Relaxed structures from a DFT study of a proton bound to O at the 180° domain wall on (100) in tetragonal PbTiO3

They can include metastable forms and reference structures, such as a clean host or a free molecule. Learned potentials proposed many of the starting structures, and made any amorphous part.

The defect with the wall at one place (HO108Pb36Ti36, charge +1), relaxed in r2SCAN+rVV10:
181
Lattice="8.2658 0 0 0 7.8106 0 0.0004 0.0001 35.1343" pbc="T T T"
Pb 4.09 0.184 0.038
Pb 8.229 0.185 0.035
O 2.059 1.869 0.012
O 6.192 1.872 0.012
Pb 4.098 4.088 0.036
Pb 8.217 4.089 0.04
O 2.056 5.774 0.015
O 6.192 5.771 0.012
O 0.086 1.923 1.927
O 4.22 1.923 1.928
O 0.086 5.827 1.93
O 4.219 5.828 1.927
Ti 1.897 2.008 1.96
Ti 6.03 2.006 1.962
O 2.161 3.881 1.97
O 6.295 3.881 1.968
Ti 1.897 5.911 1.964
Ti 6.03 5.913 1.96
O 2.161 7.786 1.967
O 6.294 7.787 1.967
Pb 3.779 0.034 3.92
Pb 7.913 0.033 3.92
O 2.195 1.925 3.911
O 6.327 1.925 3.91
Pb 3.78 3.937 3.92
Pb 7.912 3.939 3.92
O 2.194 5.831 3.911
O 6.327 5.832 3.911
O 0.099 1.934 5.859
O 4.232 1.934 5.858
Ti 1.871 1.96 5.861
Ti 6.005 1.96 5.861
O 2.194 3.891 5.858
O 6.327 3.891 5.858
O 0.099 5.84 5.859
O 4.231 5.84 5.858
Ti 1.872 5.865 5.861
Ti 6.004 5.865 5.861
O 2.194 7.796 5.858
O 6.327 7.797 5.858
Pb 3.778 0.035 7.806
Pb 7.911 0.033 7.805
O 2.193 1.925 7.806
O 6.324 1.925 7.806
Pb 3.778 3.937 7.805
Pb 7.911 3.94 7.805
O 2.192 5.83 7.806
O 6.325 5.831 7.806
O 2.156 3.881 9.746
O 6.288 3.88 9.748
O 2.154 7.785 9.747
O 6.288 7.787 9.748
O 0.082 1.923 9.789
O 4.216 1.921 9.788
Ti 1.893 2.008 9.762
Ti 6.027 2.006 9.758
O 0.081 5.826 9.787
O 4.215 5.828 9.789
Ti 1.893 5.912 9.756
Ti 6.026 5.913 9.761
Pb 4.096 0.186 11.689
Pb 8.233 0.187 11.692
O 2.049 1.869 11.706
O 6.182 1.871 11.706
Pb 4.102 4.09 11.689
Pb 8.222 4.091 11.686
O 2.046 5.773 11.702
O 6.183 5.771 11.705
O 4.005 1.919 13.628
O 8.135 1.917 13.633
Ti 2.194 2.003 13.64
Ti 6.321 2.002 13.635
O 4.003 5.824 13.623
O 8.136 5.825 13.63
Ti 2.191 5.908 13.624
Ti 6.324 5.908 13.641
O 1.934 3.877 13.675
O 6.067 3.877 13.674
O 1.933 7.783 13.668
O 6.066 7.784 13.673
Pb 0.294 0.034 15.578
Pb 4.434 0.02 15.584
O 1.888 1.918 15.611
O 6.021 1.923 15.611
Pb 0.295 3.921 15.576
Pb 4.435 3.934 15.583
O 1.89 5.833 15.599
O 6.015 5.83 15.609
Ti 2.209 1.944 17.544
Ti 6.321 1.944 17.534
O 8.106 5.84 17.541
Ti 2.197 5.851 17.499
Ti 6.338 5.853 17.547
O 3.978 1.935 17.56
O 8.098 1.937 17.564
O 1.873 3.887 17.553
O 6.014 3.889 17.569
O 3.969 5.837 17.556
O 1.877 7.795 17.573
O 6.013 7.795 17.568
Pb 0.272 0.014 19.476
O 6.018 1.939 19.519
O 1.861 1.954 19.518
Pb 0.263 3.848 19.454
Pb 4.422 3.906 19.486
O 1.853 5.826 19.472
O 6.02 5.844 19.518
Pb 4.426 7.782 19.508
Ti 2.157 5.799 21.315
Ti 6.31 1.966 21.434
O 3.927 5.829 21.411
Ti 2.189 1.904 21.468
O 3.96 1.934 21.477
O 8.086 1.956 21.491
O 1.855 3.901 21.505
O 6.002 3.896 21.48
Ti 6.343 5.841 21.466
O 8.109 5.846 21.49
O 1.853 7.791 21.454
O 6.012 7.801 21.482
Pb 0.186 0.033 23.432
Pb 4.555 0.087 23.428
O 1.837 1.92 23.426
O 6.004 1.938 23.425
Pb 0.232 3.777 23.43
Pb 4.395 3.937 23.428
O 5.99 5.849 23.425
O 1.947 5.949 23.425
H 2.561 6.702 23.425
O 1.856 3.901 25.343
Ti 2.191 1.905 25.388
O 3.962 1.933 25.374
Ti 6.31 1.966 25.421
O 8.087 1.956 25.358
O 6.003 3.896 25.369
O 3.929 5.829 25.439
Ti 6.343 5.841 25.39
O 8.11 5.845 25.359
O 1.854 7.791 25.395
O 6.015 7.801 25.367
Ti 2.16 5.8 25.538
O 6.02 1.938 27.332
O 1.863 1.954 27.332
O 6.022 5.844 27.332
Pb 0.275 0.015 27.383
Pb 0.265 3.849 27.405
Pb 4.423 3.908 27.373
O 1.856 5.825 27.379
Pb 4.429 7.783 27.351
Ti 2.213 1.945 29.311
O 3.982 1.935 29.291
Ti 6.325 1.944 29.321
O 8.102 1.937 29.287
O 1.877 3.886 29.296
O 6.018 3.888 29.281
O 3.972 5.837 29.294
O 8.11 5.839 29.309
Ti 6.341 5.853 29.309
O 1.881 7.795 29.277
O 6.016 7.794 29.282
Ti 2.2 5.852 29.355
O 1.894 1.917 31.24
O 6.027 1.922 31.241
O 6.02 5.829 31.242
Pb 0.299 0.035 31.282
Pb 4.438 0.021 31.275
Pb 0.299 3.922 31.283
Pb 4.438 3.936 31.276
O 1.895 5.832 31.252
O 4.012 1.917 33.221
O 8.141 1.916 33.217
Ti 2.2 2.002 33.215
Ti 6.327 2.001 33.22
O 1.942 3.876 33.175
O 6.074 3.876 33.176
O 4.008 5.823 33.226
O 8.142 5.823 33.22
Ti 2.196 5.907 33.23
Ti 6.33 5.907 33.214
O 1.939 7.782 33.182
O 6.074 7.783 33.177

The defect with the wall at one place (HO108Pb36Ti36, charge +1), relaxed in r2SCAN+rVV10:
181
Lattice="8.2658 0 0 0 7.8106 0 0.0004 0.0001 35.1343" pbc="T T T"
O 0.069 1.922 1.915
O 4.208 1.921 1.917
Ti 1.881 2.008 1.925
Ti 6.022 2.005 1.921
O 0.073 5.827 1.912
O 4.205 5.827 1.915
Ti 1.886 5.912 1.909
Ti 6.017 5.912 1.928
O 2.143 3.88 1.957
O 6.274 3.88 1.962
O 2.142 7.786 1.958
O 6.275 7.786 1.961
Pb 3.784 0.04 3.863
Pb 7.907 0.022 3.869
O 2.19 1.927 3.894
O 6.32 1.926 3.898
Pb 3.784 3.924 3.862
Pb 7.908 3.941 3.869
O 2.188 5.83 3.883
O 6.326 5.832 3.898
O 0.093 1.938 5.843
O 4.248 1.937 5.85
Ti 1.861 1.95 5.825
Ti 6.028 1.951 5.82
O 2.202 3.89 5.843
O 0.106 5.842 5.837
O 4.24 5.843 5.831
Ti 1.877 5.856 5.778
Ti 6.008 5.856 5.838
O 2.2 7.798 5.843
O 6.329 3.892 5.86
O 6.331 7.796 5.859
Pb 3.814 0.039 7.738
Pb 3.814 3.854 7.737
O 2.22 5.843 7.75
O 2.215 1.938 7.791
O 6.322 1.937 7.809
Pb 7.912 3.916 7.796
O 6.331 5.844 7.818
Pb 7.912 7.787 7.797
Ti 1.95 5.847 9.583
Ti 1.888 1.942 9.737
Ti 6.017 1.943 9.722
O 2.231 3.89 9.737
O 0.181 5.845 9.744
O 2.232 7.801 9.736
O 0.114 1.939 9.758
O 4.246 1.94 9.771
O 6.332 3.893 9.769
O 4.218 5.845 9.787
Ti 5.988 5.848 9.772
O 6.332 7.797 9.77
Pb 3.795 0.062 11.718
Pb 7.862 0.064 11.719
O 2.215 1.939 11.716
O 6.344 1.939 11.715
Pb 3.794 3.823 11.718
Pb 7.862 3.825 11.719
O 2.154 5.847 11.716
O 6.339 5.843 11.716
H 1.183 5.852 11.716
O 4.217 5.844 13.644
O 0.114 1.939 13.672
Ti 1.888 1.943 13.698
O 4.245 1.94 13.659
Ti 6.016 1.944 13.712
O 2.23 3.889 13.693
O 6.331 3.892 13.66
O 0.181 5.844 13.687
Ti 5.987 5.848 13.663
O 2.231 7.8 13.695
O 6.331 7.797 13.66
Ti 1.949 5.848 13.85
O 2.213 1.938 15.641
O 6.32 1.937 15.623
Pb 7.91 3.919 15.641
O 6.329 5.842 15.613
Pb 7.91 7.789 15.64
Pb 3.813 0.04 15.699
Pb 3.812 3.856 15.7
O 2.218 5.841 15.683
O 0.09 1.937 17.587
O 4.246 1.937 17.583
Ti 1.858 1.951 17.609
Ti 6.025 1.951 17.615
O 2.199 3.89 17.588
O 6.327 3.891 17.571
O 0.103 5.841 17.593
O 4.237 5.842 17.6
Ti 6.006 5.856 17.598
O 2.198 7.798 17.587
O 6.328 7.796 17.571
Ti 1.874 5.857 17.655
O 2.185 1.926 19.537
O 6.318 1.925 19.534
O 2.184 5.83 19.549
O 6.323 5.831 19.533
Pb 3.781 0.041 19.576
Pb 7.905 0.023 19.567
Pb 3.78 3.925 19.576
Pb 7.906 3.941 19.567
O 0.066 1.921 21.517
O 4.205 1.919 21.512
Ti 1.877 2.007 21.509
Ti 6.019 2.005 21.514
O 2.138 3.88 21.473
O 6.27 3.88 21.469
O 0.069 5.826 21.52
O 4.202 5.827 21.515
Ti 1.882 5.911 21.525
Ti 6.014 5.912 21.506
O 2.138 7.785 21.474
O 6.271 7.785 21.468
O 2.022 1.87 23.44
O 6.154 1.872 23.439
O 2.025 5.779 23.443
O 6.154 5.776 23.439
Pb 4.11 0.189 23.459
Pb 8.247 0.189 23.463
Pb 4.118 4.094 23.463
Pb 8.241 4.093 23.463
O 3.993 1.926 25.356
O 8.124 1.926 25.355
Ti 2.18 2.012 25.386
Ti 6.312 2.011 25.389
O 1.918 3.885 25.395
O 6.05 3.884 25.392
O 3.993 5.831 25.358
O 8.125 5.831 25.354
Ti 2.181 5.917 25.392
Ti 6.313 5.917 25.386
O 1.918 7.789 25.395
O 6.051 7.79 25.395
Pb 0.296 0.04 27.344
Pb 4.429 0.039 27.343
O 1.882 1.928 27.336
O 6.017 1.93 27.336
Pb 0.296 3.943 27.344
Pb 4.429 3.945 27.344
O 1.883 5.834 27.337
O 6.016 5.832 27.336
O 3.979 1.938 29.283
O 8.111 1.938 29.283
Ti 2.205 1.964 29.285
Ti 6.337 1.964 29.285
O 1.883 3.895 29.282
O 6.016 3.894 29.284
O 3.978 5.843 29.283
O 8.111 5.843 29.283
Ti 2.205 5.869 29.285
Ti 6.338 5.87 29.285
O 1.883 7.8 29.283
O 6.016 7.8 29.281
Pb 0.297 0.04 31.228
Pb 4.431 0.038 31.228
O 1.885 1.929 31.23
O 6.018 1.927 31.23
Pb 0.297 3.943 31.227
Pb 4.431 3.945 31.229
O 1.885 5.833 31.229
O 6.018 5.835 31.23
O 3.996 1.926 33.212
O 8.128 1.925 33.209
Ti 2.183 2.012 33.183
Ti 6.316 2.01 33.181
O 1.922 3.885 33.171
O 6.054 3.884 33.171
O 3.996 5.831 33.208
O 8.128 5.831 33.211
Ti 2.184 5.916 33.177
Ti 6.316 5.917 33.183
O 1.922 7.789 33.169
O 6.055 7.79 33.172
Pb 4.108 0.191 35.113
Pb 8.246 0.188 35.11
O 2.027 1.869 35.127
O 6.161 1.874 35.128
Pb 4.117 4.093 35.109
Pb 8.24 4.095 35.11
O 2.029 5.78 35.124
O 6.161 5.775 35.128

The defect with the wall at one place (HO108Pb36Ti36, charge +1), relaxed in r2SCAN+rVV10:
181
Lattice="8.2658 0 0 0 7.8106 0 0.0004 0.0001 35.1343" pbc="T T T"
O 2.01 1.878 0.003
O 6.143 1.876 0.004
O 2.011 5.78 0.002
O 6.143 5.782 0.004
O 0.057 1.925 1.93
O 4.192 1.924 1.93
Ti 1.87 2.01 1.935
Ti 6.005 2.009 1.931
O 0.058 5.83 1.928
O 4.191 5.831 1.929
Ti 1.871 5.915 1.93
Ti 6.004 5.915 1.933
O 2.125 3.884 1.975
O 6.26 3.884 1.972
O 2.127 7.79 1.967
O 6.26 7.79 1.975
Pb 3.763 0.041 3.869
Pb 7.896 0.036 3.869
O 2.172 1.925 3.907
O 6.307 1.932 3.908
Pb 3.763 3.941 3.87
Pb 7.896 3.945 3.869
O 2.171 5.84 3.904
O 6.309 5.833 3.908
Ti 1.86 1.966 5.838
Ti 5.994 1.963 5.828
O 4.218 5.845 5.849
Ti 1.863 5.868 5.823
Ti 5.989 5.87 5.834
O 0.086 1.941 5.864
O 4.221 1.941 5.856
O 2.184 3.896 5.853
O 6.313 3.896 5.868
O 0.088 5.844 5.862
O 2.179 7.802 5.87
O 6.316 7.802 5.861
Pb 3.772 0.044 7.763
Pb 7.911 0.034 7.755
O 2.194 1.947 7.806
O 6.315 1.928 7.809
Pb 3.779 3.932 7.763
Pb 7.907 3.943 7.757
O 2.195 5.822 7.793
O 6.311 5.843 7.809
Ti 6.022 2.002 9.726
Ti 1.896 5.911 9.7
Ti 6.022 5.917 9.739
O 2.158 7.789 9.722
O 0.091 1.931 9.799
O 4.216 1.927 9.789
Ti 1.909 2.022 9.753
O 2.148 3.889 9.77
O 6.303 3.885 9.759
O 0.084 5.835 9.767
O 4.22 5.84 9.803
O 6.302 7.797 9.777
Pb 8.221 0.172 11.607
Pb 8.16 4.058 11.607
Pb 4.06 0.185 11.664
O 2.056 1.825 11.717
O 6.209 1.903 11.71
Pb 4.162 4.094 11.737
O 2.028 5.844 11.672
O 6.22 5.756 11.714
Ti 2.155 5.936 13.507
O 4.005 1.921 13.644
Ti 2.189 2.035 13.646
Ti 6.327 1.953 13.614
O 3.979 5.842 13.577
O 8.138 1.91 13.676
O 1.94 3.887 13.659
O 6.073 3.873 13.695
O 8.155 5.823 13.676
Ti 6.353 5.9 13.654
O 6.077 7.785 13.686
O 1.927 7.773 13.75
Pb 0.255 0.121 15.596
O 6.03 1.927 15.626
O 1.86 1.959 15.628
Pb 4.587 3.812 15.613
Pb 0.18 3.866 15.621
H 2.538 4.922 15.595
O 1.977 5.714 15.625
O 6.017 5.828 15.623
Pb 4.412 7.781 15.596
O 1.879 7.781 17.537
O 3.981 1.938 17.566
Ti 6.327 1.913 17.605
O 8.105 1.924 17.556
Ti 2.208 1.977 17.566
O 1.875 3.896 17.602
O 6.033 3.884 17.564
O 8.125 5.833 17.552
O 3.955 5.854 17.637
Ti 6.357 5.855 17.578
O 6.022 7.79 17.574
Ti 2.186 5.891 17.721
O 1.875 1.916 19.528
O 6.03 1.937 19.529
Pb 4.439 3.912 19.529
O 6.035 5.838 19.529
Pb 0.281 0.034 19.577
Pb 0.288 3.872 19.557
O 1.869 5.861 19.57
Pb 4.433 7.792 19.552
Ti 2.217 1.943 21.491
O 3.985 1.939 21.482
Ti 6.331 1.944 21.503
O 8.106 1.936 21.479
O 1.885 3.892 21.474
O 6.022 3.892 21.484
Ti 2.205 5.848 21.538
O 3.975 5.847 21.486
Ti 6.348 5.846 21.492
O 8.115 5.846 21.501
O 1.883 7.8 21.497
O 6.022 7.797 21.48
O 1.887 1.948 23.437
O 6.022 1.94 23.437
Pb 4.436 3.899 23.449
O 1.891 5.839 23.448
O 6.016 5.847 23.439
Pb 4.437 7.796 23.45
Pb 0.297 0 23.455
Pb 0.297 3.886 23.455
Ti 2.213 1.944 25.393
O 3.983 1.943 25.389
Ti 6.339 1.943 25.398
O 8.111 1.943 25.387
O 1.886 3.895 25.393
O 6.02 3.895 25.387
Ti 2.209 5.848 25.408
O 3.979 5.847 25.395
Ti 6.344 5.848 25.393
O 8.114 5.846 25.389
O 1.888 7.801 25.386
O 6.021 7.801 25.388
O 1.885 1.94 27.34
O 6.02 1.942 27.34
Pb 0.299 3.897 27.342
Pb 4.434 3.902 27.342
O 1.884 5.849 27.343
O 6.019 5.847 27.34
Pb 0.3 7.809 27.342
Pb 4.434 7.804 27.342
O 3.978 1.942 29.295
O 8.109 1.942 29.295
Ti 2.206 1.953 29.291
Ti 6.337 1.953 29.292
O 1.883 3.896 29.29
O 6.016 3.896 29.291
O 3.976 5.847 29.296
O 8.11 5.847 29.296
Ti 2.204 5.858 29.295
Ti 6.339 5.858 29.291
O 1.882 7.802 29.291
O 6.016 7.802 29.291
Pb 0.294 0.032 31.229
Pb 4.428 0.03 31.229
O 1.88 1.932 31.239
O 6.013 1.933 31.239
Pb 0.295 3.934 31.229
Pb 4.428 3.936 31.23
O 1.88 5.838 31.239
O 6.013 5.838 31.239
O 3.986 1.93 33.224
O 8.118 1.929 33.223
Ti 2.176 2.011 33.191
Ti 6.308 2.01 33.191
O 1.91 3.887 33.181
O 6.043 3.887 33.183
O 3.986 5.834 33.223
O 8.119 5.835 33.224
Ti 2.175 5.915 33.191
Ti 6.308 5.917 33.191
O 1.911 7.792 33.184
O 6.044 7.793 33.182
Pb 4.111 0.189 35.116
Pb 8.249 0.188 35.113
Pb 4.116 4.093 35.112
Pb 8.247 4.093 35.112

The defect with the wall at one place (HO108Pb36Ti36, charge +1), relaxed in r2SCAN+rVV10:
181
Lattice="8.2658 0 0 0 7.8106 0 0.0004 0.0001 35.1343" pbc="T T T"
O 2.013 1.873 0.005
O 6.146 1.877 0.005
O 2.013 5.785 0.004
O 6.146 5.78 0.005
O 0.055 1.926 1.929
O 4.189 1.925 1.929
Ti 1.867 2.008 1.938
Ti 6.001 2.007 1.935
O 0.056 5.829 1.929
O 4.188 5.83 1.929
Ti 1.868 5.912 1.933
Ti 6 5.913 1.937
O 2.124 3.884 1.969
O 6.257 3.884 1.972
O 2.123 7.789 1.976
O 6.256 7.789 1.974
Pb 3.753 0.035 3.878
Pb 7.886 0.029 3.878
O 2.165 1.935 3.91
O 6.297 1.931 3.909
Pb 3.753 3.933 3.878
Pb 7.886 3.938 3.878
O 2.164 5.831 3.907
O 6.298 5.834 3.909
Ti 1.843 1.952 5.841
Ti 5.981 1.952 5.832
Ti 1.847 5.859 5.826
Ti 5.976 5.858 5.837
O 0.071 1.939 5.858
O 4.208 1.94 5.857
O 2.166 3.895 5.871
O 6.299 3.895 5.869
O 0.075 5.848 5.855
O 4.205 5.847 5.853
O 2.168 7.801 5.858
O 6.301 7.8 5.864
Pb 3.757 0.004 7.77
O 2.171 1.932 7.813
O 6.3 1.936 7.812
Pb 3.755 3.889 7.769
Pb 7.887 3.904 7.77
O 2.169 5.861 7.802
O 6.302 5.853 7.81
Pb 7.887 7.8 7.769
Ti 5.989 1.94 9.727
O 2.172 3.898 9.747
Ti 1.855 5.847 9.704
Ti 5.978 5.846 9.739
O 0.076 1.947 9.778
Ti 1.849 1.939 9.753
O 4.215 1.95 9.774
O 6.308 3.895 9.762
O 0.082 5.846 9.76
O 4.209 5.848 9.765
O 2.172 7.804 9.788
O 6.301 7.802 9.783
Pb 7.913 3.883 11.647
O 2.181 1.989 11.723
O 6.298 1.968 11.719
Pb 3.774 3.85 11.653
O 2.164 5.826 11.687
O 6.312 5.831 11.713
Pb 3.767 7.804 11.688
Pb 7.891 7.781 11.676
Ti 1.881 5.794 13.543
Ti 5.992 1.973 13.623
O 4.202 5.828 13.648
Ti 5.979 5.812 13.638
O 2.125 7.802 13.625
O 0.078 1.948 13.726
Ti 1.905 1.865 13.698
O 4.199 1.984 13.686
O 6.295 3.894 13.726
O 0.078 5.849 13.673
O 6.282 7.809 13.657
O 2.114 3.935 13.757
Pb 7.948 0.007 15.477
Pb 8.246 3.84 15.514
O 6.181 1.866 15.624
O 2.054 1.956 15.622
O 6.184 5.946 15.624
O 2.045 5.997 15.624
H 2.051 6.966 15.621
Pb 4.07 3.828 15.682
Pb 4.413 0.009 15.768
Ti 2.185 1.869 17.536
O 4.012 1.943 17.526
O 1.983 3.935 17.504
O 6.066 3.895 17.532
O 6.072 -0.001 17.592
Ti 6.366 1.978 17.614
O 8.158 1.979 17.566
Ti 6.375 5.81 17.6
O 8.152 5.834 17.606
O 4.012 5.859 17.578
O 1.961 7.804 17.624
Ti 2.211 5.793 17.699
O 1.905 1.989 19.527
O 6.052 1.968 19.529
O 6.037 5.835 19.536
Pb 0.318 7.805 19.537
Pb 0.313 3.851 19.571
Pb 4.439 3.88 19.574
O 1.921 5.831 19.56
Pb 4.46 7.784 19.552
Ti 2.231 1.94 21.481
O 4.005 1.95 21.471
Ti 6.358 1.942 21.507
O 8.131 1.954 21.476
O 1.908 3.901 21.503
O 6.037 3.897 21.488
Ti 2.227 5.848 21.534
O 3.998 5.849 21.491
Ti 6.368 5.847 21.495
O 8.137 5.849 21.483
O 1.908 7.806 21.466
O 6.045 7.805 21.47
O 1.904 1.937 23.435
O 6.042 1.941 23.435
O 1.905 5.864 23.445
O 6.039 5.856 23.437
Pb 0.319 0.002 23.456
Pb 0.32 3.887 23.457
Pb 4.454 3.9 23.456
Pb 4.455 7.799 23.456
Ti 2.228 1.946 25.392
O 3.998 1.944 25.386
Ti 6.356 1.947 25.401
O 8.127 1.945 25.387
O 1.904 3.899 25.382
O 6.036 3.898 25.384
Ti 2.224 5.854 25.409
O 3.995 5.853 25.389
Ti 6.361 5.853 25.396
O 8.13 5.853 25.391
O 1.902 7.805 25.393
O 6.035 7.804 25.388
Pb 0.313 0.003 27.346
O 1.899 1.948 27.339
O 6.032 1.946 27.339
Pb 0.314 3.901 27.346
Pb 4.447 3.906 27.346
O 1.899 5.848 27.342
O 6.031 5.849 27.34
Pb 4.447 7.808 27.346
O 3.988 1.944 29.294
O 8.119 1.945 29.294
Ti 2.217 1.956 29.293
Ti 6.348 1.956 29.296
O 1.893 3.898 29.291
O 6.026 3.898 29.29
O 3.987 5.849 29.296
O 8.12 5.849 29.295
Ti 2.215 5.861 29.298
Ti 6.349 5.861 29.294
O 1.893 7.804 29.289
O 6.026 7.804 29.289
Pb 0.303 0.034 31.234
Pb 4.435 0.032 31.234
O 1.888 1.934 31.239
O 6.021 1.933 31.239
Pb 0.302 3.937 31.234
Pb 4.436 3.939 31.234
O 1.888 5.839 31.24
O 6.021 5.839 31.239
O 3.99 1.929 33.224
O 8.123 1.929 33.224
Ti 2.18 2.011 33.194
Ti 6.312 2.01 33.194
O 1.917 3.888 33.183
O 6.049 3.887 33.182
O 3.99 5.835 33.224
O 8.123 5.835 33.224
Ti 2.179 5.916 33.194
Ti 6.313 5.917 33.194
O 1.916 7.792 33.181
O 6.049 7.793 33.182
Pb 4.108 0.188 35.12
Pb 8.246 0.188 35.119
Pb 4.111 4.093 35.12
Pb 8.239 4.093 35.122

The defect with the wall at one place (HO108Pb36Ti36, charge +1), relaxed in r2SCAN+rVV10:
181
Lattice="8.2658 0 0 0 7.8106 0 0.0004 0.0001 35.1343" pbc="T T T"
Pb 4.102 0.189 0.001
Pb 8.238 0.19 -0.001
O 2.039 1.872 0
O 6.172 1.875 0
Pb 4.107 4.094 -0.002
Pb 8.234 4.094 0
O 2.039 5.779 0
O 6.172 5.777 0
O 0.074 1.924 1.92
O 4.208 1.923 1.921
Ti 1.885 2.008 1.939
Ti 6.019 2.007 1.937
O 0.075 5.829 1.92
O 4.207 5.83 1.919
Ti 1.887 5.913 1.934
Ti 6.018 5.913 1.939
O 2.146 3.883 1.963
O 6.279 3.883 1.963
O 2.146 7.788 1.962
O 6.279 7.788 1.962
Pb 3.772 0.034 3.887
Pb 7.903 0.028 3.888
O 2.184 1.927 3.902
O 6.315 1.928 3.902
Pb 3.772 3.932 3.887
Pb 7.903 3.937 3.888
O 2.185 5.834 3.899
O 6.316 5.833 3.901
O 0.089 1.938 5.847
O 4.226 1.938 5.849
Ti 1.86 1.952 5.84
Ti 5.999 1.952 5.834
O 0.092 5.843 5.841
O 4.224 5.842 5.848
Ti 1.864 5.856 5.824
Ti 5.995 5.856 5.84
O 2.187 3.892 5.851
O 6.318 3.892 5.856
O 2.185 7.798 5.856
O 6.318 7.798 5.855
Pb 3.776 0.006 7.774
O 2.187 1.943 7.803
O 6.318 1.937 7.803
Pb 3.776 3.892 7.775
Pb 7.903 3.906 7.781
O 2.183 5.838 7.792
O 6.325 5.843 7.801
Pb 7.902 7.802 7.78
Ti 1.859 1.945 9.743
Ti 6.011 1.946 9.73
Ti 1.871 5.85 9.697
O 4.227 5.844 9.74
Ti 5.994 5.848 9.742
O 2.193 7.799 9.746
O 0.091 1.938 9.759
O 4.236 1.935 9.762
O 2.191 3.891 9.766
O 6.32 3.891 9.759
O 0.1 5.846 9.756
O 6.32 7.796 9.761
Pb 3.797 0.036 11.653
O 2.202 1.917 11.713
O 6.313 1.934 11.712
Pb 3.79 3.875 11.672
Pb 7.905 3.916 11.7
O 6.308 5.837 11.711
O 2.209 5.858 11.67
Pb 7.911 7.795 11.678
Ti 1.892 5.894 13.516
Ti 6.019 1.915 13.629
O 2.206 3.895 13.643
O 0.123 5.853 13.602
O 0.097 1.938 13.675
O 4.24 1.922 13.687
Ti 1.87 1.979 13.669
O 6.31 3.883 13.678
O 4.22 5.833 13.691
Ti 5.989 5.858 13.657
O 2.2 7.781 13.703
O 6.323 7.789 13.67
Pb 3.826 0.126 15.631
O 6.317 1.927 15.616
O 2.219 1.957 15.612
Pb 7.758 3.816 15.62
Pb 3.901 3.874 15.601
H 1.542 4.925 15.646
O 2.103 5.717 15.615
O 6.329 5.825 15.618
Pb 7.934 7.788 15.636
O 6.279 3.873 17.548
O 2.157 7.774 17.495
O 0.077 1.918 17.597
O 4.208 1.914 17.566
Ti 1.895 2.039 17.588
Ti 6.017 1.959 17.62
O 2.136 3.888 17.581
O 4.192 5.82 17.565
Ti 5.994 5.906 17.581
O 6.267 7.785 17.554
O 0.102 5.846 17.667
Ti 1.927 5.941 17.731
O 2.027 1.826 19.523
O 6.141 1.899 19.529
Pb 8.179 4.099 19.49
O 6.128 5.756 19.525
Pb 0.012 0.195 19.561
Pb 4.119 0.182 19.624
Pb 4.179 4.071 19.623
O 2.058 5.839 19.567
O 3.988 1.93 21.441
O 8.126 5.841 21.438
O 8.128 1.927 21.452
Ti 2.169 2.025 21.48
Ti 6.322 2.005 21.509
O 1.931 3.889 21.476
O 6.042 3.886 21.483
O 3.994 5.834 21.475
Ti 2.18 5.915 21.538
Ti 6.324 5.919 21.496
O 1.922 7.79 21.52
O 6.043 7.797 21.467
O 1.88 1.947 23.434
O 6.026 1.93 23.431
O 1.879 5.825 23.447
O 6.031 5.843 23.431
Pb 0.302 0.045 23.468
Pb 4.429 0.035 23.473
Pb 0.296 3.931 23.468
Pb 4.432 3.944 23.471
O 3.984 1.944 25.373
O 8.114 1.944 25.38
Ti 2.212 1.96 25.395
Ti 6.342 1.958 25.405
O 1.887 3.898 25.389
O 6.024 3.898 25.376
O 3.982 5.847 25.374
O 8.118 5.848 25.387
Ti 2.208 5.862 25.412
Ti 6.348 5.864 25.399
O 1.891 7.804 25.375
O 6.021 7.804 25.382
O 1.892 1.939 27.334
O 6.024 1.944 27.334
O 6.021 5.846 27.334
O 1.894 5.85 27.338
Pb 0.307 0.01 27.359
Pb 4.439 0.005 27.358
Pb 0.306 3.908 27.359
Pb 4.44 3.914 27.358
O 3.988 1.942 29.289
O 8.119 1.941 29.288
Ti 2.216 1.957 29.296
Ti 6.347 1.957 29.3
O 1.893 3.897 29.28
O 6.025 3.897 29.282
O 3.987 5.847 29.29
O 8.12 5.848 29.288
Ti 2.215 5.863 29.302
Ti 6.348 5.863 29.297
O 1.893 7.802 29.284
O 6.025 7.802 29.279
Pb 0.307 0.036 31.247
Pb 4.44 0.034 31.247
O 1.894 1.932 31.234
O 6.028 1.93 31.233
Pb 0.307 3.938 31.247
Pb 4.44 3.941 31.246
O 1.894 5.835 31.234
O 6.027 5.837 31.233
O 4.004 1.926 33.215
O 8.136 1.925 33.215
Ti 2.192 2.01 33.196
Ti 6.324 2.01 33.196
O 1.932 3.884 33.173
O 6.065 3.884 33.172
O 4.003 5.83 33.215
O 8.137 5.831 33.215
Ti 2.192 5.915 33.196
Ti 6.325 5.916 33.196
O 1.933 7.789 33.171
O 6.065 7.79 33.173
